Relaxed crystal structures

NiAuTe4 (P2/m), relaxed in r2SCAN:
{"group": "P2/m", "cell": {"a": 5.326, "b": 4.004, "c": 7.401, "beta": 89.92}, "sites": [["Ni", "1a", 0, 0, 0], ["Au", "1f", 0, 0.5, 0.5], ["Te", "2m", 0.2237, 0, 0.6863], ["Te", "2n", 0.286, 0.5, 0.1156]]}

Mn2NiAuSb2 (P-4m2), relaxed in r2SCAN:
{"group": "P-4m2", "cell": {"a": 4.285, "c": 6.369}, "sites": [["Ni", "1a", 0, 0, 0], ["Au", "1c", 0.5, 0.5, 0.5], ["Mn", "2g", 0, 0.5, 0.2311], ["Sb", "2g", 0, 0.5, 0.7759]]}

Mn2NiAuSn2 (P-4m2), relaxed in r2SCAN:
{"group": "P-4m2", "cell": {"a": 4.258, "c": 6.347}, "sites": [["Ni", "1a", 0, 0, 0], ["Au", "1c", 0.5, 0.5, 0.5], ["Mn", "2g", 0, 0.5, 0.232], ["Sn", "2g", 0, 0.5, 0.7771]]}

Fe6NiAu (I4/mmm), relaxed in r2SCAN:
{"group": "I4/mmm", "cell": {"a": 5.65, "c": 6.296}, "sites": [["Au", "2a", 0, 0, 0], ["Ni", "2b", 0, 0, 0.5], ["Fe", "4c", 0, 0.5, 0], ["Fe", "8f", 0.25, 0.25, 0.25]]}

Fe4NiPd2Au (P4/mmm), relaxed in r2SCAN:
{"group": "P4/mmm", "cell": {"a": 5.347, "c": 3.757}, "sites": [["Au", "1a", 0, 0, 0], ["Ni", "1c", 0.5, 0.5, 0], ["Pd", "2f", 0, 0.5, 0], ["Fe", "4k", 0.2657, 0.2657, 0.5]]}

Mn2NiAuAs2 (P-4m2), relaxed in r2SCAN:
{"group": "P-4m2", "cell": {"a": 4.038, "c": 6.325}, "sites": [["Ni", "1a", 0, 0, 0], ["Au", "1c", 0.5, 0.5, 0.5], ["Mn", "2g", 0, 0.5, 0.2246], ["As", "2g", 0, 0.5, 0.7846]]}

Mn2Ni2AuSn2 (P-4m2), relaxed in r2SCAN:
{"group": "P-4m2", "cell": {"a": 4.207, "c": 6.705}, "sites": [["Ni", "1a", 0, 0, 0], ["Ni", "1b", 0.5, 0.5, 0], ["Au", "1c", 0.5, 0.5, 0.5], ["Mn", "2g", 0, 0.5, 0.2338], ["Sn", "2g", 0, 0.5, 0.7673]]}

Mn2NiAuBi2 (P-4m2), relaxed in r2SCAN:
{"group": "P-4m2", "cell": {"a": 4.413, "c": 6.502}, "sites": [["Ni", "1a", 0, 0, 0], ["Au", "1c", 0.5, 0.5, 0.5], ["Mn", "2g", 0, 0.5, 0.2374], ["Bi", "2g", 0, 0.5, 0.7771]]}

Mn2NiAuSb2 (R3m), relaxed in r2SCAN:
{"group": "R3m", "cell": {"a": 4.334, "c": 21.555}, "sites": [["Ni", "3a", 0, 0, 0], ["Au", "3a", 0, 0, 0.4976], ["Mn", "3a", 0, 0, 0.1164], ["Mn", "3a", 0, 0, 0.629], ["Sb", "3a", 0, 0, 0.3677], ["Sb", "3a", 0, 0, 0.8828]]}

Mn2Ni3AuIn2 (P-4m2), relaxed in r2SCAN:
{"group": "P-4m2", "cell": {"a": 4.05, "c": 7.184}, "sites": [["Ni", "1a", 0, 0, 0], ["Ni", "1b", 0.5, 0.5, 0], ["Au", "1c", 0.5, 0.5, 0.5], ["Ni", "1d", 0, 0, 0.5], ["Mn", "2g", 0, 0.5, 0.2319], ["In", "2g", 0, 0.5, 0.7665]]}

Fe2NiPd4Au (P4/mmm), relaxed in r2SCAN:
{"group": "P4/mmm", "cell": {"a": 3.9, "c": 7.456}, "sites": [["Fe", "1a", 0, 0, 0], ["Fe", "1b", 0, 0, 0.5], ["Au", "1c", 0.5, 0.5, 0], ["Ni", "1d", 0.5, 0.5, 0.5], ["Pd", "4i", 0, 0.5, 0.2663]]}

Mn2NiAuSb2 (I-42d), relaxed in r2SCAN:
{"group": "I-42d", "cell": {"a": 6.223, "c": 12.075}, "sites": [["Ni", "4a", 0, 0, 0], ["Au", "4b", 0, 0, 0.5], ["Sb", "8d", 0.2219, 0.25, 0.125], ["Mn", "8d", 0.7645, 0.25, 0.125]]}

Mn2NiAuSb2 (P3m1), relaxed in r2SCAN:
{"group": "P3m1", "cell": {"a": 4.263, "c": 7.355}, "sites": [["Mn", "1a", 0, 0, 0.24], ["Mn", "1a", 0, 0, 0.8002], ["Ni", "1b", "1/3", "2/3", 0.1262], ["Sb", "1c", "2/3", "1/3", 0.0217], ["Au", "1c", "2/3", "1/3", 0.6408], ["Sb", "1b", "1/3", "2/3", 0.4692]]}
